Relaxed surfaces of Nd3Li4Ge4 (Immm)

Miller indices refer to the conventional cell with roughly a = 14.7 Å, b = 6.9 Å, c = 4.5 Å. A slab's termination, or an adsorbate's site, needn't be the most stable one. Unless it was free, the lattice is the bulk crystal's, which may come from another functional.

A (110) slab (8 Ge, 8 Li and 6 Nd atoms), relaxed in r2SCAN:
22
Lattice="4.4266 0 0 2.2133 8.1116 0 0 0 26.3077" pbc="T T F"
Li 2.214 0.025 7.692
Nd 2.213 3.548 7.909
Ge 4.426 5.563 8.225
Ge 4.426 1.502 8.747
Li 4.426 3.813 10.031
Nd 2.213 6.691 10.01
Li 2.213 1.345 10.126
Ge 2.213 3.817 11.377
Ge 4.426 7.568 12.007
Nd 4.426 1.74 12.349
Li 4.427 4.946 12.283
Li 2.213 3.166 14.025
Nd 2.214 6.372 13.959
Ge 2.214 0.543 14.3
Ge 4.427 4.295 14.93
Li 4.427 6.767 16.181
Nd 4.427 1.42 16.298
Li 2.214 4.299 16.277
Ge 2.214 6.609 17.561
Ge 2.214 2.548 18.083
Nd 4.427 4.564 18.399
Li 4.426 8.086 18.616

A (121) slab (16 Ge, 16 Li and 12 Nd atoms), relaxed in r2SCAN with the first 22 atoms held:
44
Lattice="8.4081 0 0 -3.2865 9.9541 0 0 0 25.0649" pbc="T T F"
Li 0.405 7.158 10.424
Ge 0.989 9.723 10.633
Ge 0.069 1.065 10.849
Nd -0.525 4.207 10.85
Li 5.918 1.789 11.062
Nd 3.726 8.315 11.2
Li 4.82 4.886 11.339
Nd 2.856 2.468 11.551
Ge 2.262 5.61 11.551
Ge -1.945 6.906 11.767
Li -1.361 9.471 11.976
Li 4.856 0.541 13.089
Ge 5.441 3.106 13.298
Ge 1.234 4.403 13.513
Nd 0.64 7.545 13.514
Li -1.325 5.126 13.726
Nd -0.23 1.698 13.865
Li -2.423 8.224 14.003
Nd 4.021 5.805 14.215
Ge 3.427 8.947 14.216
Ge 2.506 0.29 14.432
Li 3.091 2.854 14.641
Li -0.891 4.01 7.628
Ge -0.148 6.337 8.197
Ge 4.035 7.807 8.287
Nd 6.747 0.842 8.401
Li 1.55 8.221 8.378
Li 3.565 1.629 8.635
Nd 2.567 5.016 8.57
Ge 1.034 2.251 8.824
Li 5.78 5.993 9
Nd -1.667 8.927 8.976
Ge 5.271 3.442 9.141
Ge -1.775 6.571 15.924
Nd 5.163 1.086 16.089
Li 6.124 4.019 16.065
Ge 2.462 7.762 16.241
Li -0.069 8.383 16.43
Nd 0.929 4.996 16.495
Li 1.946 1.792 16.687
Nd 5.157 9.171 16.664
Ge -0.539 2.205 16.777
Ge 3.643 3.676 16.868
Li 4.387 6.002 17.436

A (011) slab (12 Ge, 12 Li and 9 Nd atoms), relaxed in r2SCAN:
33
Lattice="8.1567 0 0 -4.0784 7.3528 0 0 0 26.6741" pbc="T T F"
Nd 0.17 1.971 8.19
Li 1.451 5.051 8.336
Li 5.002 2.708 8.379
Ge 5.895 0.201 9
Ge 2.713 2.944 9.54
Ge -1.001 4.19 9.566
Nd -1.092 7.277 9.692
Li 4.613 4.823 10.336
Ge 7.983 0.023 10.364
Li 0.573 2.476 11.005
Nd 5.733 1.977 11.504
Nd 1.715 5.385 11.453
Li -1.334 4.842 12.123
Li 2.78 2.488 12.177
Ge -0.576 7.347 12.651
Ge 4.507 4.219 13.229
Nd 0.475 0 13.337
Ge 0.521 3.133 13.445
Ge 5.604 0.006 14.023
Li 2.248 4.865 14.498
Li 6.363 2.511 14.551
Nd 3.314 1.968 15.221
Nd -0.705 5.376 15.17
Li 4.455 4.877 15.669
Li 0.415 2.53 16.338
Ge -2.955 7.33 16.31
Nd 6.12 0.076 16.982
Ge 6.029 3.162 17.108
Ge 2.315 4.408 17.134
Ge -0.867 7.152 17.674
Li 3.577 2.302 18.338
Li 0.027 4.645 18.295
Nd 4.858 5.381 18.484

A (100) slab (16 Ge, 16 Li and 12 Nd atoms), relaxed in r2SCAN with the first 20 atoms held:
44
Lattice="6.8511 0 0 0 8.8532 0 0 0 30.2256" pbc="T T F"
Ge 2.164 0 13.18
Ge 4.687 0 13.18
Nd 0 2.213 13.18
Ge 2.164 4.427 13.18
Ge 4.687 4.427 13.18
Nd 0 6.64 13.18
Nd 3.426 2.213 15.113
Nd 3.426 6.64 15.113
Li 1.303 0 15.704
Li 5.548 0 15.704
Li 1.303 4.427 15.704
Li 5.548 4.427 15.704
Ge 0 2.213 16.309
Ge 0 6.64 16.309
Ge 3.426 0 17.403
Ge 3.426 4.427 17.403
Li 2.122 2.213 18.008
Li 4.729 2.213 18.008
Li 2.122 6.64 18.008
Li 4.729 6.64 18.008
Nd 0 0 8.081
Li 1.981 2.55 8.316
Li 4.87 2.55 8.316
Li 1.981 6.303 8.316
Li 4.87 6.303 8.316
Ge 3.426 0 8.751
Ge 3.426 4.427 9.184
Ge 0 2.131 10.041
Ge 0 6.722 10.041
Li 1.238 4.427 10.537
Li 5.613 4.427 10.537
Li 1.342 0 10.733
Li 5.509 0 10.733
Nd 3.426 2.22 11.202
Nd 3.426 6.633 11.202
Nd 0 0 18.512
Nd 0 4.427 18.731
Nd 3.426 0 20.366
Nd 3.426 4.427 20.451
Ge 1.272 2.163 20.574
Ge 5.579 2.163 20.574
Ge 1.272 6.69 20.574
Ge 5.579 6.69 20.574
Nd 0 0 22.16

A (010) slab (12 Ge, 12 Li and 9 Nd atoms), relaxed in r2SCAN:
33
Lattice="4.4266 0 0 0 14.7056 0 0 0 24.9772" pbc="T T F"
Li 0 4.948 7.607
Li 0 9.757 7.607
Ge 2.213 0 7.897
Nd 0 1.917 8.967
Ge 2.213 4.278 8.967
Ge 2.213 10.427 8.967
Nd 0 12.789 8.967
Nd 2.213 7.353 9.244
Ge 2.213 0 10.349
Li 0 4.823 10.306
Li 0 9.883 10.306
Li 2.213 2.537 11.154
Ge 0 7.353 11.203
Li 2.213 12.168 11.154
Nd 0 0 12.489
Ge 0 3.129 12.489
Nd 2.213 5.408 12.489
Nd 2.213 9.298 12.489
Ge 0 11.577 12.489
Li 2.213 2.537 13.823
Ge 0 7.353 13.775
Li 2.213 12.168 13.823
Ge 2.213 0 14.628
Li 0 4.823 14.672
Li 0 9.883 14.672
Nd 2.213 7.353 15.733
Nd 0 1.917 16.01
Ge 2.213 4.278 16.01
Ge 2.213 10.427 16.01
Nd 0 12.789 16.01
Ge 2.213 0 17.08
Li 0 4.948 17.37
Li 0 9.757 17.37

A (411) slab (16 Ge, 16 Li and 12 Nd atoms), relaxed in r2SCAN:
44
Lattice="8.1567 0 0 0.7262 10.4575 0 0 0 25.3333" pbc="T T F"
Li 5.454 1.423 7.741
Ge 2.41 4.184 8.38
Li 7.693 7.841 8.625
Ge 2.072 8.789 8.58
Li 7.566 0.062 8.73
Nd 4.339 6.886 8.731
Nd 2.492 1.078 8.792
Nd 7.718 4.004 8.934
Ge 5.818 9.618 9.05
Ge 4.679 3.537 9.121
Li 1.652 6.452 9.723
Li 3.78 9.236 10.648
Ge 0.169 1.773 10.799
Ge 7.681 6.149 10.956
Li 5.366 4.995 11.239
Nd 5.335 1.336 11.295
Li 5.946 8.145 11.254
Nd 0.797 9.058 11.362
Nd 2.467 3.979 11.495
Ge 3.582 6.929 11.755
Ge 2.281 0.868 11.905
Li 7.555 3.925 12.306
Li 1.328 6.532 13.027
Ge 6.602 9.589 13.428
Ge 5.301 3.528 13.578
Nd 6.416 6.479 13.838
Nd 8.086 1.399 13.971
Nd 3.548 9.122 14.039
Li 2.937 2.312 14.079
Li 3.517 5.463 14.095
Ge 1.202 4.309 14.377
Ge 8.714 8.684 14.534
Li 5.103 1.222 14.685
Li 7.231 4.005 15.611
Ge 4.204 6.921 16.213
Ge 3.065 0.839 16.284
Nd 1.165 6.453 16.4
Nd 6.391 9.38 16.541
Nd 4.544 3.572 16.603
Li 1.317 10.396 16.604
Li 1.19 2.617 16.708
Ge 6.811 1.668 16.754
Ge 6.473 6.273 16.954
Li 3.429 9.035 17.592
